Relaxed structures from a DFT study of Ni(CO)4 adsorbed on Ni/Si-terminated NiSi(111)

They can include metastable forms and reference structures, such as a clean host or a free molecule. Learned potentials proposed many of the starting structures, and made any amorphous part.

A slab (C4Ni43O4Si48), relaxed in rev-vdW-DF2 with the first 51 atoms held:
99
Lattice="12.2077 0 0 -3.6401 9.4845 0 0 0 25" pbc="T T F"
Si 10.925 0.632 6
Si 5.643 3.794 6
Si 0.36 6.955 6
Ni 10.224 2.833 6.214
Ni 4.942 5.995 6.214
Ni -0.341 9.156 6.214
Si 5.426 0.475 6.349
Si 0.144 3.637 6.349
Si 7.069 6.798 6.349
Si 1.746 1.488 6.425
Si 8.671 4.65 6.425
Si 3.389 7.811 6.425
Ni 3.874 2.291 6.56
Ni -1.409 5.453 6.56
Ni 5.516 8.614 6.56
Si 8.455 1.331 6.774
Si 3.172 4.492 6.774
Si -2.11 7.654 6.774
Ni 6.365 2.25 7.511
Ni 1.083 5.412 7.511
Ni 8.008 8.573 7.511
Ni -0.119 1.743 7.78
Ni 6.806 4.905 7.78
Ni 1.523 8.066 7.78
Si 9.998 2.662 8.517
Si 4.716 5.824 8.517
Si -0.567 8.985 8.517
Ni 2.372 1.702 8.731
Ni 9.297 4.863 8.731
Ni 4.015 8.025 8.731
Si 6.102 0.357 8.942
Si 4.499 2.505 8.866
Si 0.82 3.518 8.942
Si -0.783 5.667 8.866
Si 7.745 6.68 8.942
Si 6.142 8.828 8.866
Ni 8.229 1.16 9.077
Ni 2.947 4.321 9.077
Ni -2.336 7.483 9.077
Si 0.603 0.2 9.291
Si 7.528 3.361 9.291
Si 2.246 6.522 9.291
Ni 10.721 1.119 10.028
Ni 5.438 4.28 10.028
Ni 0.156 7.441 10.028
Ni 4.236 0.612 10.296
Ni -1.046 3.773 10.296
Ni 5.879 6.934 10.296
Si 2.147 1.531 11.033
Si 9.072 4.692 11.033
Si 3.789 7.854 11.033
Ni 1.455 3.719 11.214
Ni 6.702 0.575 11.315
Ni 8.337 6.885 11.297
Si 8.85 1.383 11.384
Si 3.599 4.502 11.434
Si -1.71 7.63 11.416
Si 6.837 8.723 11.374
Si -0.111 5.519 11.495
Ni 0.415 0.005 11.565
Si 5.173 2.372 11.555
Ni 7.304 3.162 11.62
Ni 2.027 6.311 11.559
Si -0.286 2.23 11.787
Si 6.569 5.386 11.794
Si 1.314 8.514 11.772
Ni -0.77 9.438 12.476
Ni 9.746 3.111 12.628
Ni 4.467 6.334 12.575
Ni 4.974 8.941 12.672
Ni 3.332 2.604 12.923
Ni -2.008 5.74 12.876
Si 1.294 3.456 13.616
Ni 7.475 8.781 13.554
Si 6.473 0.167 13.695
Ni 0.437 5.698 13.718
Si 8.162 6.572 13.677
Si 1.005 0.037 13.937
Si 7.932 3.69 13.899
Si 2.555 6.445 13.94
Si 9.647 1.081 13.966
Ni -0.45 1.84 13.983
Ni 5.8 2.518 13.968
Si 4.117 4.48 14.029
Ni 6.271 5.199 14.015
Si -1.092 7.556 14.042
Ni 1.1 8.191 13.987
Si 4.027 0.857 14.284
Si -1.02 4.056 14.263
Si 5.74 7.423 14.26
C 8.127 0.015 14.632
O 4.861 8.383 15.418
Ni 7.547 1.721 15.603
C 5.769 2.554 15.857
C 8.389 3.441 15.851
O 8.918 4.014 16.727
O 5.165 2.812 16.824
C 7.811 1.043 17.246
O 8.009 0.622 18.288

A slab (C4Ni43O4Si48), relaxed in rev-vdW-DF2 with the first 51 atoms held:
99
Lattice="12.2077 0 0 -3.6401 9.4845 0 0 0 25" pbc="T T F"
Si 10.925 0.632 6
Si 5.643 3.794 6
Si 0.36 6.955 6
Ni 10.224 2.833 6.214
Ni 4.942 5.995 6.214
Ni -0.341 9.156 6.214
Si 5.426 0.475 6.349
Si 0.144 3.637 6.349
Si 7.069 6.798 6.349
Si 1.746 1.488 6.425
Si 8.671 4.65 6.425
Si 3.389 7.811 6.425
Ni 3.874 2.291 6.56
Ni -1.409 5.453 6.56
Ni 5.516 8.614 6.56
Si 8.455 1.331 6.774
Si 3.172 4.492 6.774
Si -2.11 7.654 6.774
Ni 6.365 2.25 7.511
Ni 1.083 5.412 7.511
Ni 8.008 8.573 7.511
Ni -0.119 1.743 7.78
Ni 6.806 4.905 7.78
Ni 1.523 8.066 7.78
Si 9.998 2.662 8.517
Si 4.716 5.824 8.517
Si -0.567 8.985 8.517
Ni 2.372 1.702 8.731
Ni 9.297 4.863 8.731
Ni 4.015 8.025 8.731
Si 6.102 0.357 8.942
Si 4.499 2.505 8.866
Si 0.82 3.518 8.942
Si -0.783 5.667 8.866
Si 7.745 6.68 8.942
Si 6.142 8.828 8.866
Ni 8.229 1.16 9.077
Ni 2.947 4.321 9.077
Ni -2.336 7.483 9.077
Si 0.603 0.2 9.291
Si 7.528 3.361 9.291
Si 2.246 6.522 9.291
Ni 10.721 1.119 10.028
Ni 5.438 4.28 10.028
Ni 0.156 7.441 10.028
Ni 4.236 0.612 10.296
Ni -1.046 3.773 10.296
Ni 5.879 6.934 10.296
Si 2.147 1.531 11.033
Si 9.072 4.692 11.033
Si 3.789 7.854 11.033
Ni 1.453 3.719 11.215
Ni 6.7 0.575 11.309
Ni 8.33 6.888 11.309
Si 8.853 1.387 11.389
Si 3.595 4.511 11.424
Si -1.714 7.628 11.411
Si 6.838 8.725 11.371
Si -0.109 5.519 11.496
Ni 0.417 0.01 11.559
Si 5.159 2.369 11.554
Ni 7.29 3.145 11.597
Ni 2.024 6.317 11.563
Si -0.298 2.231 11.79
Si 6.572 5.375 11.81
Si 1.322 8.52 11.778
Ni -0.767 9.434 12.468
Ni 4.468 6.336 12.576
Ni 9.715 3.104 12.683
Ni 4.975 8.94 12.654
Ni 3.309 2.606 12.909
Ni -2.004 5.745 12.862
Ni 7.496 8.763 13.536
Si 1.276 3.461 13.618
Si 6.486 0.213 13.723
Ni 0.435 5.705 13.723
Si 8.17 6.542 13.699
Si 1.013 0.05 13.931
Si 7.828 3.596 13.859
Si 2.556 6.453 13.944
Si 9.672 1.053 13.967
Ni -0.45 1.846 13.985
Ni 5.708 2.557 14.003
Si 4.108 4.487 14
Ni 6.276 5.207 14.038
Si -1.086 7.56 14.039
Ni 1.111 8.207 13.992
Si 3.987 0.855 14.296
Si -1.042 4.069 14.271
Si 5.747 7.442 14.262
C 8.167 0.067 14.632
O 4.878 8.409 15.413
Ni 7.313 1.692 15.757
C 5.628 2.67 15.905
C 8.486 2.833 16.544
O 5.008 3.051 16.82
C 6.798 0.482 17.014
O 9.128 3.519 17.205
O 2.901 9.237 17.855

A slab (C4Ni43O4Si48), relaxed in rev-vdW-DF2 with the first 51 atoms held:
99
Lattice="12.2077 0 0 -3.6401 9.4845 0 0 0 25" pbc="T T F"
Si 10.925 0.632 6
Si 5.643 3.794 6
Si 0.36 6.955 6
Ni 10.224 2.833 6.214
Ni 4.942 5.995 6.214
Ni -0.341 9.156 6.214
Si 5.426 0.475 6.349
Si 0.144 3.637 6.349
Si 7.069 6.798 6.349
Si 1.746 1.488 6.425
Si 8.671 4.65 6.425
Si 3.389 7.811 6.425
Ni 3.874 2.291 6.56
Ni -1.409 5.453 6.56
Ni 5.516 8.614 6.56
Si 8.455 1.331 6.774
Si 3.172 4.492 6.774
Si -2.11 7.654 6.774
Ni 6.365 2.25 7.511
Ni 1.083 5.412 7.511
Ni 8.008 8.573 7.511
Ni -0.119 1.743 7.78
Ni 6.806 4.905 7.78
Ni 1.523 8.066 7.78
Si 9.998 2.662 8.517
Si 4.716 5.824 8.517
Si -0.567 8.985 8.517
Ni 2.372 1.702 8.731
Ni 9.297 4.863 8.731
Ni 4.015 8.025 8.731
Si 6.102 0.357 8.942
Si 4.499 2.505 8.866
Si 0.82 3.518 8.942
Si -0.783 5.667 8.866
Si 7.745 6.68 8.942
Si 6.142 8.828 8.866
Ni 8.229 1.16 9.077
Ni 2.947 4.321 9.077
Ni -2.336 7.483 9.077
Si 0.603 0.2 9.291
Si 7.528 3.361 9.291
Si 2.246 6.522 9.291
Ni 10.721 1.119 10.028
Ni 5.438 4.28 10.028
Ni 0.156 7.441 10.028
Ni 4.236 0.612 10.296
Ni -1.046 3.773 10.296
Ni 5.879 6.934 10.296
Si 2.147 1.531 11.033
Si 9.072 4.692 11.033
Si 3.789 7.854 11.033
Ni 6.702 0.557 11.248
Ni 1.433 3.721 11.233
Ni 8.375 6.884 11.216
Si 8.84 1.328 11.396
Si 3.575 4.506 11.403
Si -1.693 7.689 11.409
Si 5.184 2.38 11.496
Si -0.119 5.533 11.495
Si 6.817 8.686 11.475
Ni 0.383 0.003 11.562
Ni 7.319 3.184 11.589
Ni 2.007 6.322 11.572
Si -0.302 2.221 11.782
Si 6.608 5.393 11.785
Si 1.312 8.544 11.871
Ni 9.767 3.109 12.482
Ni 4.489 6.297 12.518
Ni -0.805 9.469 12.608
Ni -2.018 5.792 12.81
Ni 4.934 8.924 12.839
Ni 3.286 2.656 12.853
Si 6.622 0.346 13.639
Si 1.228 3.454 13.64
Si 8.199 6.66 13.608
Ni 5.829 2.586 13.737
Ni 7.352 8.868 13.702
Ni 0.392 5.665 13.769
Si 0.897 0.09 13.916
Si 2.564 6.336 13.864
Si 9.48 1.237 13.983
Ni -0.537 1.904 13.976
Ni 6.423 5.068 13.967
Si 4.259 1.021 14.126
Si 8.013 3.366 14.073
Si 4.232 4.425 14.059
Si -1.14 7.553 14.05
Si -1.276 4.094 14.239
Si 5.828 7.248 14.244
Ni 1.198 8.256 14.189
C 9.397 3.994 15.555
Ni 0.018 7.003 15.99
C 1.422 8.262 16.2
C 0.751 5.498 16.648
O 9.236 4.267 16.692
C -1.413 7.506 16.925
O 2.126 8.775 16.973
O 1.186 4.569 17.172
O -2.337 7.797 17.543

A slab (C4Ni43O4Si48), relaxed in rev-vdW-DF2 with the first 51 atoms held:
99
Lattice="12.2077 0 0 -3.6401 9.4845 0 0 0 25" pbc="T T F"
Si 10.925 0.632 6
Si 5.643 3.794 6
Si 0.36 6.955 6
Ni 10.224 2.833 6.214
Ni 4.942 5.995 6.214
Ni -0.341 9.156 6.214
Si 5.426 0.475 6.349
Si 0.144 3.637 6.349
Si 7.069 6.798 6.349
Si 1.746 1.488 6.425
Si 8.671 4.65 6.425
Si 3.389 7.811 6.425
Ni 3.874 2.291 6.56
Ni -1.409 5.453 6.56
Ni 5.516 8.614 6.56
Si 8.455 1.331 6.774
Si 3.172 4.492 6.774
Si -2.11 7.654 6.774
Ni 6.365 2.25 7.511
Ni 1.083 5.412 7.511
Ni 8.008 8.573 7.511
Ni -0.119 1.743 7.78
Ni 6.806 4.905 7.78
Ni 1.523 8.066 7.78
Si 9.998 2.662 8.517
Si 4.716 5.824 8.517
Si -0.567 8.985 8.517
Ni 2.372 1.702 8.731
Ni 9.297 4.863 8.731
Ni 4.015 8.025 8.731
Si 6.102 0.357 8.942
Si 4.499 2.505 8.866
Si 0.82 3.518 8.942
Si -0.783 5.667 8.866
Si 7.745 6.68 8.942
Si 6.142 8.828 8.866
Ni 8.229 1.16 9.077
Ni 2.947 4.321 9.077
Ni -2.336 7.483 9.077
Si 0.603 0.2 9.291
Si 7.528 3.361 9.291
Si 2.246 6.522 9.291
Ni 10.721 1.119 10.028
Ni 5.438 4.28 10.028
Ni 0.156 7.441 10.028
Ni 4.236 0.612 10.296
Ni -1.046 3.773 10.296
Ni 5.879 6.934 10.296
Si 2.147 1.531 11.033
Si 9.072 4.692 11.033
Si 3.789 7.854 11.033
Ni 6.721 0.563 11.244
Ni 1.438 3.713 11.219
Ni 8.346 6.875 11.291
Si 8.853 1.341 11.405
Si 3.574 4.495 11.398
Si -0.085 5.536 11.45
Si -1.706 7.676 11.397
Si 5.184 2.368 11.485
Si 6.803 8.711 11.459
Ni 7.32 3.192 11.615
Ni 2.033 6.325 11.577
Ni -3.259 9.483 11.576
Si -0.314 2.219 11.785
Si 6.576 5.386 11.806
Si 1.318 8.544 11.794
Ni 9.754 3.114 12.527
Ni 4.422 6.293 12.562
Ni -0.798 9.46 12.557
Ni 3.29 2.582 12.837
Ni -1.973 5.761 12.752
Ni 4.915 8.957 12.848
Si 6.526 0.247 13.636
Si 1.267 3.44 13.619
Ni 5.735 2.503 13.73
Ni 0.413 5.674 13.705
Ni 7.38 8.838 13.703
Si 8.418 6.769 13.806
Si 0.946 0.082 13.931
Si 9.506 1.212 14.043
Ni -0.516 1.863 13.98
Si 4.092 4.369 14.001
Ni 6.229 5.07 13.972
Si 2.53 6.375 13.952
Si -1.082 7.542 13.999
Ni 1.111 8.179 13.988
Si 7.893 3.047 14.107
Si 5.818 7.28 14.128
Si -1.113 4.07 14.163
Si 4.195 0.907 14.259
C 7.804 5.372 14.959
O 8.482 4.238 15.292
Ni 6.362 6.163 16.3
C 4.955 7.241 16.642
O 4.1 7.929 16.991
C 5.934 4.555 17.061
C 7.791 6.965 17.077
O 5.698 3.544 17.545
O 8.721 7.441 17.547

A slab (C4Ni43O4Si48), relaxed in rev-vdW-DF2 with the first 51 atoms held:
99
Lattice="12.2077 0 0 -3.6401 9.4845 0 0 0 25" pbc="T T F"
Si 10.925 0.632 6
Si 5.643 3.794 6
Si 0.36 6.955 6
Ni 10.224 2.833 6.214
Ni 4.942 5.995 6.214
Ni -0.341 9.156 6.214
Si 5.426 0.475 6.349
Si 0.144 3.637 6.349
Si 7.069 6.798 6.349
Si 1.746 1.488 6.425
Si 8.671 4.65 6.425
Si 3.389 7.811 6.425
Ni 3.874 2.291 6.56
Ni -1.409 5.453 6.56
Ni 5.516 8.614 6.56
Si 8.455 1.331 6.774
Si 3.172 4.492 6.774
Si -2.11 7.654 6.774
Ni 6.365 2.25 7.511
Ni 1.083 5.412 7.511
Ni 8.008 8.573 7.511
Ni -0.119 1.743 7.78
Ni 6.806 4.905 7.78
Ni 1.523 8.066 7.78
Si 9.998 2.662 8.517
Si 4.716 5.824 8.517
Si -0.567 8.985 8.517
Ni 2.372 1.702 8.731
Ni 9.297 4.863 8.731
Ni 4.015 8.025 8.731
Si 6.102 0.357 8.942
Si 4.499 2.505 8.866
Si 0.82 3.518 8.942
Si -0.783 5.667 8.866
Si 7.745 6.68 8.942
Si 6.142 8.828 8.866
Ni 8.229 1.16 9.077
Ni 2.947 4.321 9.077
Ni -2.336 7.483 9.077
Si 0.603 0.2 9.291
Si 7.528 3.361 9.291
Si 2.246 6.522 9.291
Ni 10.721 1.119 10.028
Ni 5.438 4.28 10.028
Ni 0.156 7.441 10.028
Ni 4.236 0.612 10.296
Ni -1.046 3.773 10.296
Ni 5.879 6.934 10.296
Si 2.147 1.531 11.033
Si 9.072 4.692 11.033
Si 3.789 7.854 11.033
Ni 6.727 0.577 11.206
Ni 1.423 3.727 11.268
Ni 8.343 6.884 11.274
Si 8.858 1.373 11.378
Si 3.57 4.508 11.392
Si -0.087 5.551 11.406
Si -1.709 7.708 11.408
Si 5.178 2.37 11.465
Si 6.819 8.712 11.464
Ni -3.25 9.478 11.549
Ni 7.306 3.196 11.58
Ni 2.049 6.337 11.596
Si -0.343 2.213 11.825
Si 1.335 8.561 11.784
Si 6.592 5.385 11.891
Ni 9.755 3.152 12.524
Ni 4.499 6.301 12.589
Ni -1.941 5.786 12.693
Ni -0.845 9.455 12.713
Ni 3.289 2.564 12.835
Ni 4.924 8.96 12.778
Si 6.577 0.319 13.594
Si 1.247 3.392 13.648
Ni 0.476 5.564 13.639
Si 8.031 6.681 13.639
Ni 5.753 2.53 13.682
Ni 7.37 8.925 13.71
Si 0.849 0.461 13.83
Si 4.135 4.362 13.913
Si 9.438 1.251 13.974
Si 7.908 3.216 14.003
Si 2.564 6.331 13.994
Si -0.846 7.432 13.95
Ni 1.231 8.203 13.98
Ni -0.652 2.094 14.054
Ni 6.316 5.064 14.23
Si 4.249 0.929 14.304
Si 5.703 7.443 14.312
Si -1.509 4.317 14.383
C 9.513 6.069 14.633
O -1.953 7.153 15.202
Ni 8.82 4.67 15.853
C 5.942 5.084 15.989
C 8.675 3.115 16.714
O 5.579 5.052 17.085
C 8.674 5.878 17.211
O 8.629 2.169 17.366
O 8.652 6.633 18.07
